Relaxed structures from a DFT study of a vacancy of Se in free-standing monolayer MoSSe (Janus 2H)

They can include metastable forms and reference structures, such as a clean host or a free molecule. Learned potentials proposed many of the starting structures, and made any amorphous part.

A slab (Mo36S36Se35, charge -2), relaxed in HSE06:
107
Lattice="19.289 0 0 -9.6445 16.7047 0 0 0 19" pbc="T T F"
Se 6.387 1.852 7.833
Se 9.643 1.853 7.814
Se 12.897 1.854 7.832
Se 4.786 4.618 7.84
Se 8.025 4.632 7.809
Se 11.265 4.633 7.81
Se 14.504 4.619 7.842
Se -3.194 7.393 7.832
Se 3.194 7.394 7.826
Se 6.419 7.416 7.807
Se 9.646 7.424 7.802
Se 12.872 7.417 7.81
Se -4.821 10.211 7.814
Se -1.606 10.198 7.818
Se 1.605 10.198 7.815
Se 4.821 10.209 7.809
Se 8.039 10.222 7.807
Se 11.253 10.223 7.809
Se -6.447 13.031 7.834
Se -3.224 13.001 7.821
Se -0.001 12.993 7.813
Se 3.222 13 7.815
Se 6.446 13.026 7.826
Se 9.646 13.035 7.84
Se -1.619 15.781 7.821
Se 1.617 15.781 7.818
Se 3.088 1.851 7.906
Se 16.188 1.853 7.903
Se -1.548 4.543 7.903
Se 1.552 4.537 7.898
Se 0.002 7.385 7.852
Se -4.857 15.797 7.858
Se 4.857 15.795 7.852
Se -8.096 15.889 7.907
Se 8.098 15.877 7.897
Mo 4.801 2.778 9.536
Mo 8.03 2.78 9.494
Mo 11.258 2.779 9.494
Mo 14.485 2.775 9.535
Mo -3.197 5.557 9.535
Mo 3.2 5.558 9.532
Mo 6.423 5.564 9.494
Mo 9.645 5.565 9.483
Mo 12.868 5.563 9.497
Mo 4.816 8.349 9.489
Mo -4.815 8.35 9.494
Mo -1.603 8.353 9.511
Mo 1.606 8.354 9.509
Mo 8.035 8.354 9.48
Mo 11.255 8.354 9.483
Mo -6.429 11.145 9.494
Mo -3.212 11.138 9.495
Mo 0.001 11.137 9.494
Mo 3.213 11.138 9.49
Mo 6.429 11.143 9.489
Mo 9.645 11.145 9.494
Mo -8.042 13.942 9.536
Mo -4.819 13.924 9.517
Mo -1.606 13.92 9.497
Mo 1.607 13.92 9.494
Mo 4.82 13.921 9.509
Mo 8.038 13.938 9.531
Mo -3.216 16.701 9.516
Mo 0 16.702 9.495
Mo 3.216 16.701 9.511
Mo 3.215 0 9.58
Mo 0.01 5.562 9.57
Mo 6.44 16.699 9.57
Mo -0.009 0.042 9.672
Mo -1.582 2.77 9.67
Mo 1.568 2.769 9.673
S 6.434 1.856 11.026
S 9.644 1.856 11.005
S 12.852 1.853 11.025
S 4.825 4.644 11.027
S 8.038 4.64 11.001
S 11.251 4.639 11.002
S 14.466 4.641 11.029
S -3.216 7.433 11.025
S 0.003 7.449 11.042
S 3.219 7.433 11.022
S 6.43 7.426 10.999
S 9.644 7.425 10.993
S 12.86 7.426 11.002
S -4.822 10.21 11.006
S -1.606 10.216 11.014
S 1.609 10.217 11.012
S 4.822 10.208 11.001
S 8.035 10.208 10.999
S 11.253 10.208 11.002
S -6.427 12.989 11.027
S -3.206 12.987 11.017
S 0.002 12.992 11.01
S 3.208 12.986 11.012
S 6.424 12.984 11.022
S 9.642 12.988 11.027
S -1.598 15.772 11.017
S 1.601 15.772 11.014
S 4.803 15.761 11.042
S 16.049 1.843 11.108
S 3.236 1.852 11.108
S -1.609 4.669 11.108
S 1.62 4.666 11.105
S -8.024 15.761 11.108
S -4.798 15.763 11.055
S 8.021 15.753 11.105
S -0.005 1.859 11.198

A slab (Mo36S36Se35, charge +1, net moment 1 μB), relaxed in rev-vdW-DF2:
107
Lattice="19.416 0 0 -9.708 16.8147 0 0 0 19" pbc="T T F"
Se 6.434 1.866 7.804
Se 9.709 1.866 7.79
Se 12.984 1.866 7.806
Se 4.823 4.652 7.805
Se 8.08 4.664 7.779
Se 11.337 4.664 7.78
Se 14.594 4.653 7.806
Se -3.214 7.441 7.805
Se 0 7.418 7.836
Se 3.215 7.441 7.805
Se 6.461 7.467 7.78
Se 9.708 7.473 7.772
Se 12.955 7.467 7.78
Se -4.852 10.277 7.789
Se -1.615 10.261 7.802
Se 1.616 10.261 7.802
Se 4.853 10.277 7.79
Se 8.09 10.288 7.779
Se 11.327 10.288 7.78
Se -6.489 13.113 7.804
Se -3.248 13.088 7.802
Se 0.001 13.078 7.8
Se 3.249 13.088 7.802
Se 6.49 13.113 7.805
Se 9.708 13.114 7.805
Se -4.902 15.908 7.835
Se -1.632 15.886 7.802
Se 1.633 15.886 7.802
Se 4.903 15.909 7.836
Se 3.114 1.866 7.868
Se 16.304 1.866 7.87
Se -1.554 4.565 7.869
Se 1.555 4.566 7.869
Se -8.149 15.988 7.869
Se 8.151 15.989 7.869
Mo 6.459 0.006 9.517
Mo 9.709 0.002 9.501
Mo 12.958 0.006 9.518
Mo 4.825 2.799 9.526
Mo 8.081 2.802 9.493
Mo 11.336 2.802 9.493
Mo 14.593 2.799 9.527
Mo -3.218 5.581 9.527
Mo 3.219 5.58 9.526
Mo 6.464 5.6 9.491
Mo 9.708 5.603 9.48
Mo 12.953 5.6 9.492
Mo -4.849 8.4 9.493
Mo -1.616 8.393 9.518
Mo 1.617 8.393 9.518
Mo 4.85 8.399 9.493
Mo 8.089 8.408 9.48
Mo 11.328 8.408 9.48
Mo -6.476 11.218 9.493
Mo -3.237 11.209 9.501
Mo 0.001 11.206 9.506
Mo 3.239 11.209 9.501
Mo 6.477 11.218 9.493
Mo 9.708 11.219 9.491
Mo -8.102 14.039 9.526
Mo -4.866 14.021 9.517
Mo -1.621 14.015 9.506
Mo 1.623 14.015 9.506
Mo 4.867 14.021 9.518
Mo 8.104 14.04 9.526
Mo 3.197 0.023 9.576
Mo 16.221 0.023 9.577
Mo 0.001 0.098 9.632
Mo -1.534 2.755 9.633
Mo 1.534 2.753 9.631
Mo 0 5.559 9.577
S 6.469 1.878 11.039
S 9.708 1.876 11.022
S 12.948 1.878 11.04
S 4.858 4.672 11.041
S 8.092 4.674 11.017
S 11.325 4.674 11.017
S 14.559 4.673 11.042
S -3.243 7.466 11.04
S 3.243 7.465 11.04
S 6.476 7.472 11.017
S 9.708 7.473 11.008
S 12.94 7.473 11.017
S -4.86 10.272 11.022
S -1.621 10.274 11.035
S 1.623 10.274 11.035
S 4.861 10.272 11.022
S 8.093 10.272 11.017
S 11.324 10.273 11.017
S -6.482 13.076 11.039
S -3.239 13.076 11.035
S 0 13.078 11.033
S 3.24 13.076 11.035
S 6.483 13.076 11.039
S 9.708 13.073 11.042
S -1.617 15.885 11.035
S 1.618 15.885 11.035
S 3.221 1.894 11.111
S 16.196 1.894 11.113
S -1.633 4.646 11.112
S 1.633 4.644 11.111
S 0 7.471 11.061
S -8.119 15.881 11.11
S -4.856 15.882 11.06
S 4.857 15.882 11.061
S 8.122 15.881 11.111
S 0.001 1.869 11.228

A slab (Mo36S36Se35), relaxed in rev-vdW-DF2:
107
Lattice="19.416 0 0 -9.708 16.8147 0 0 0 19" pbc="T T F"
Se 6.434 1.866 7.804
Se 9.708 1.866 7.791
Se 12.982 1.866 7.805
Se 4.825 4.654 7.803
Se 8.08 4.664 7.78
Se 11.336 4.664 7.781
Se 14.591 4.654 7.804
Se -3.216 7.442 7.805
Se 0 7.419 7.836
Se 3.215 7.441 7.804
Se 6.461 7.468 7.78
Se 9.708 7.473 7.773
Se 12.954 7.468 7.781
Se -4.852 10.277 7.791
Se -1.615 10.261 7.803
Se 1.615 10.261 7.803
Se 4.852 10.277 7.79
Se 8.089 10.287 7.78
Se 11.327 10.287 7.781
Se -6.489 13.112 7.805
Se -3.247 13.088 7.803
Se 0 13.078 7.802
Se 3.247 13.088 7.803
Se 6.489 13.112 7.805
Se 9.708 13.112 7.804
Se -4.901 15.908 7.836
Se -1.632 15.886 7.803
Se 1.632 15.886 7.803
Se 4.901 15.908 7.836
Se 3.115 1.867 7.867
Se 16.301 1.867 7.868
Se -1.556 4.567 7.868
Se 1.556 4.566 7.867
Se -8.149 15.986 7.868
Se 8.149 15.987 7.868
Mo 6.46 0.006 9.517
Mo 9.708 0.002 9.502
Mo 12.956 0.007 9.517
Mo 4.825 2.801 9.524
Mo 8.081 2.802 9.493
Mo 11.335 2.802 9.493
Mo 14.591 2.801 9.525
Mo -3.22 5.581 9.524
Mo 3.22 5.58 9.524
Mo 6.464 5.601 9.491
Mo 9.708 5.603 9.48
Mo 12.951 5.601 9.492
Mo -4.849 8.4 9.493
Mo -1.618 8.393 9.517
Mo 1.617 8.393 9.516
Mo 4.849 8.399 9.493
Mo 8.089 8.408 9.48
Mo 11.327 8.408 9.48
Mo -6.476 11.218 9.493
Mo -3.238 11.209 9.501
Mo 0 11.205 9.507
Mo 3.238 11.209 9.501
Mo 6.476 11.218 9.493
Mo 9.708 11.218 9.491
Mo -8.103 14.038 9.525
Mo -4.866 14.02 9.517
Mo -1.622 14.015 9.507
Mo 1.622 14.015 9.507
Mo 4.866 14.02 9.517
Mo 8.104 14.038 9.525
Mo 3.198 0.022 9.574
Mo 16.218 0.022 9.575
Mo 0 0.097 9.631
Mo -1.534 2.754 9.631
Mo 1.534 2.754 9.631
Mo 0 5.561 9.574
S 6.469 1.878 11.042
S 9.708 1.876 11.026
S 12.947 1.878 11.042
S 4.858 4.673 11.043
S 8.091 4.674 11.019
S 11.324 4.674 11.02
S 14.558 4.674 11.043
S -3.243 7.466 11.042
S 3.243 7.465 11.041
S 6.475 7.472 11.019
S 9.708 7.473 11.012
S 12.94 7.473 11.02
S -4.86 10.272 11.026
S -1.622 10.274 11.039
S 1.622 10.274 11.039
S 4.86 10.272 11.025
S 8.092 10.273 11.019
S 11.324 10.273 11.02
S -6.482 13.076 11.042
S -3.239 13.076 11.039
S 0 13.078 11.037
S 3.24 13.076 11.039
S 6.482 13.076 11.042
S 9.708 13.073 11.043
S -1.618 15.885 11.039
S 1.618 15.885 11.039
S 3.223 1.895 11.109
S 16.193 1.895 11.11
S -1.634 4.647 11.11
S 1.634 4.646 11.109
S 0 7.472 11.062
S -8.119 15.879 11.11
S -4.855 15.881 11.062
S 4.855 15.881 11.063
S 8.12 15.878 11.11
S 0 1.868 11.227

A slab (Mo36S36Se35, charge -1, net moment 1 μB), relaxed in rev-vdW-DF2:
107
Lattice="19.416 0 0 -9.708 16.8147 0 0 0 19" pbc="T T F"
Se 6.44 1.864 7.809
Se 9.708 1.864 7.794
Se 12.976 1.865 7.81
Se 4.824 4.649 7.813
Se 8.08 4.663 7.786
Se 11.335 4.664 7.786
Se 14.591 4.65 7.815
Se -3.215 7.435 7.806
Se 0 7.413 7.83
Se 3.214 7.434 7.805
Se 6.461 7.466 7.782
Se 9.708 7.474 7.775
Se 12.955 7.466 7.783
Se -4.851 10.277 7.787
Se -1.615 10.257 7.798
Se 1.615 10.258 7.797
Se 4.851 10.277 7.787
Se 8.089 10.292 7.777
Se 11.327 10.292 7.777
Se -6.486 13.119 7.8
Se -3.243 13.085 7.799
Se 0 13.076 7.798
Se 3.244 13.086 7.798
Se 6.487 13.12 7.799
Se 9.708 13.127 7.795
Se -4.889 15.904 7.835
Se -1.628 15.883 7.803
Se 1.629 15.884 7.803
Se 4.89 15.905 7.835
Se 3.136 1.856 7.861
Se 16.281 1.86 7.864
Se -1.569 4.542 7.887
Se 1.567 4.539 7.886
Se -8.138 16.006 7.856
Se 8.143 16.008 7.859
Mo 6.469 0.001 9.519
Mo 12.948 0.001 9.519
Mo 4.838 2.794 9.533
Mo 8.085 2.8 9.498
Mo 11.331 2.8 9.498
Mo 14.577 2.794 9.535
Mo -3.224 5.582 9.534
Mo 3.223 5.58 9.532
Mo 6.467 5.6 9.495
Mo 9.708 5.605 9.484
Mo 12.948 5.601 9.497
Mo -4.848 8.402 9.492
Mo -1.615 8.394 9.513
Mo 1.615 8.394 9.512
Mo 4.848 8.402 9.491
Mo 8.088 8.413 9.478
Mo 11.327 8.414 9.479
Mo -6.475 11.224 9.487
Mo -3.235 11.208 9.496
Mo 0 11.203 9.5
Mo 3.235 11.208 9.495
Mo 6.475 11.224 9.487
Mo 9.708 11.228 9.483
Mo -8.102 14.049 9.515
Mo -4.857 14.018 9.514
Mo -1.619 14.01 9.504
Mo 1.619 14.01 9.504
Mo 4.858 14.019 9.513
Mo 8.103 14.049 9.515
Mo 0 16.812 9.503
Mo 3.222 0.017 9.575
Mo 16.195 0.019 9.574
Mo 0.006 0.137 9.606
Mo -0.001 5.567 9.57
Mo 1.596 2.723 9.658
Mo 17.817 2.732 9.663
S 6.48 1.871 11.048
S 9.708 1.87 11.03
S 12.934 1.871 11.049
S 4.861 4.672 11.048
S 8.093 4.674 11.023
S 11.322 4.674 11.024
S 14.554 4.673 11.05
S -3.241 7.472 11.042
S 3.241 7.47 11.041
S 6.475 7.478 11.018
S 9.707 7.48 11.01
S 12.94 7.478 11.019
S -4.86 10.277 11.021
S -1.62 10.273 11.034
S 1.621 10.273 11.033
S 4.86 10.276 11.019
S 8.093 10.283 11.012
S 11.323 10.283 11.013
S -6.483 13.084 11.035
S -3.235 13.071 11.036
S 0 13.072 11.034
S 3.236 13.071 11.035
S 6.484 13.084 11.034
S 9.708 13.087 11.032
S -1.613 15.877 11.041
S 1.613 15.877 11.041
S 3.261 1.874 11.132
S 16.153 1.873 11.134
S -1.63 4.664 11.113
S 1.629 4.659 11.11
S 0 7.472 11.059
S -8.121 15.892 11.093
S -4.842 15.871 11.067
S 4.844 15.872 11.066
S 8.123 15.893 11.091
S -0.001 1.884 11.225

A slab (Mo36S36Se35, charge -2, net moment 2 μB), relaxed in rev-vdW-DF2:
107
Lattice="19.416 0 0 -9.708 16.8147 0 0 0 19" pbc="T T F"
Se 6.432 1.863 7.809
Se 9.708 1.865 7.793
Se 12.984 1.863 7.809
Se 4.815 4.649 7.818
Se 14.601 4.649 7.817
Se 8.077 4.663 7.789
Se 11.339 4.663 7.788
Se -3.212 7.442 7.809
Se 0 7.43 7.836
Se 3.211 7.442 7.809
Se 6.459 7.465 7.788
Se 9.708 7.473 7.782
Se 12.957 7.465 7.788
Se -4.851 10.277 7.793
Se -1.615 10.265 7.799
Se 1.615 10.265 7.799
Se 4.851 10.277 7.793
Se 8.09 10.29 7.789
Se 11.325 10.29 7.788
Se -6.487 13.116 7.809
Se -3.244 13.086 7.799
Se 0 13.079 7.797
Se 3.244 13.086 7.799
Se 6.488 13.115 7.809
Se 9.708 13.123 7.818
Se -4.893 15.903 7.837
Se -1.629 15.884 7.799
Se 1.629 15.884 7.798
Se 4.893 15.902 7.836
Se 3.112 1.867 7.875
Se 16.304 1.865 7.874
Se -1.555 4.566 7.874
Se 1.554 4.565 7.875
Se -8.15 15.99 7.876
Se 8.152 15.989 7.875
Mo 4.83 2.794 9.535
Mo 8.082 2.797 9.496
Mo 11.334 2.797 9.496
Mo 14.586 2.794 9.534
Mo -3.217 5.589 9.534
Mo 3.216 5.589 9.535
Mo 6.461 5.598 9.498
Mo 9.708 5.6 9.486
Mo 12.955 5.598 9.498
Mo -4.846 8.403 9.496
Mo -1.614 8.408 9.517
Mo 1.613 8.408 9.517
Mo 4.846 8.403 9.496
Mo 8.087 8.408 9.486
Mo 11.329 8.409 9.486
Mo -6.472 11.219 9.496
Mo -3.233 11.212 9.499
Mo 0 11.21 9.502
Mo 3.233 11.212 9.499
Mo 6.471 11.219 9.496
Mo 9.708 11.221 9.498
Mo -8.094 14.037 9.536
Mo -4.851 14.016 9.518
Mo -1.618 14.013 9.503
Mo 1.618 14.013 9.502
Mo 4.852 14.016 9.517
Mo 8.095 14.037 9.535
Mo -3.238 16.81 9.518
Mo 0 16.811 9.499
Mo 3.239 16.81 9.517
Mo 3.225 0.008 9.577
Mo 16.193 0.006 9.577
Mo 0 5.592 9.576
Mo 0.001 0.051 9.662
Mo -1.573 2.776 9.659
Mo 1.573 2.777 9.66
S 6.475 1.868 11.046
S 9.708 1.869 11.026
S 12.942 1.868 11.045
S 4.854 4.671 11.048
S 8.09 4.669 11.022
S 11.326 4.669 11.022
S 14.562 4.671 11.048
S -3.237 7.476 11.046
S 3.237 7.477 11.045
S 6.471 7.473 11.022
S 9.708 7.473 11.015
S 12.945 7.473 11.022
S -4.855 10.275 11.026
S -1.619 10.284 11.038
S 1.619 10.284 11.038
S 4.854 10.275 11.026
S 8.089 10.276 11.022
S 11.327 10.276 11.022
S -6.47 13.075 11.046
S -3.23 13.074 11.038
S 0 13.079 11.034
S 3.23 13.074 11.038
S 6.47 13.075 11.046
S 9.708 13.077 11.049
S -1.611 15.878 11.038
S 1.612 15.878 11.038
S 3.249 1.87 11.122
S 16.167 1.868 11.121
S -1.626 4.682 11.12
S 1.625 4.683 11.121
S 0 7.493 11.068
S -8.082 15.868 11.122
S -4.837 15.871 11.069
S 4.838 15.871 11.068
S 8.085 15.867 11.122
S 0 1.869 11.218
